Relaxed structures: Pm-3m LaPd3(111) on Im-3m Na(111)

1 cell of LaPd3(111) on 1 of Na(111), with [1-10] along [10-1]; the film is strained by +0.0% and +0.0% in the plane and +0.2% along its normal. The learned potential PET-MAD placed the film on the substrate, for up to three pairs of terminations. DFT then relaxed up to 6 Å on each side of the interface, with the rest of the substrate held and the rest of the film rigid, and the same atoms of each slab alone.

The interface (5 La, 10 Na and 15 Pd atoms), relaxed in r2SCAN+rVV10:
30
Lattice="5.9162 0 0 -2.9581 5.1236 0 0 0 35.84" pbc="T T F"
Na 0.008 0.001 6.827
Na 2.958 1.712 8.015
Na -0.002 3.417 8.998
Na 2.955 5.123 10.302
Na 2.955 1.707 11.551
Na 0.001 3.403 12.867
Na 2.95 5.111 13.703
Na 2.935 1.668 15.142
Na -0.047 3.346 16.826
Na 2.912 5.045 17.04
La 2.905 1.627 19.22
Pd -0.053 1.692 19.32
Pd -1.469 4.151 19.321
Pd 1.371 4.156 19.32
Pd 1.446 2.467 21.685
Pd 4.369 2.465 21.687
La 2.91 5.038 21.676
Pd -0.048 5.061 21.687
Pd 1.433 0.769 24.088
Pd 4.39 0.768 24.09
La -0.048 3.33 24.089
Pd 2.91 3.328 24.088
Pd -0.047 1.589 26.507
La 2.911 1.625 26.491
Pd -1.558 4.203 26.509
Pd 1.467 4.209 26.507
Pd 1.41 2.494 28.817
Pd 4.409 2.491 28.819
Pd -0.045 5.026 28.814
La 2.909 5.049 29.049

The strained slab of Pm-3m LaPd3(111) alone (5 La and 15 Pd atoms), relaxed in r2SCAN+rVV10:
20
Lattice="5.9162 0 0 -2.9581 5.1236 0 0 0 23.04" pbc="T T F"
La 2.909 1.63 6.539
Pd -0.047 1.657 6.809
Pd -1.492 4.163 6.811
Pd 1.4 4.165 6.809
Pd 1.456 2.461 9.11
Pd 4.363 2.457 9.108
La 2.914 5.035 9.126
Pd -0.045 5.071 9.108
Pd 1.432 0.768 11.52
Pd 4.39 0.767 11.521
La -0.048 3.329 11.521
Pd 2.91 3.327 11.519
Pd -0.047 1.589 13.938
La 2.911 1.624 13.923
Pd -1.559 4.203 13.941
Pd 1.467 4.208 13.938
Pd 1.41 2.494 16.248
Pd -0.045 5.025 16.245
Pd 4.409 2.491 16.251
La 2.909 5.048 16.48
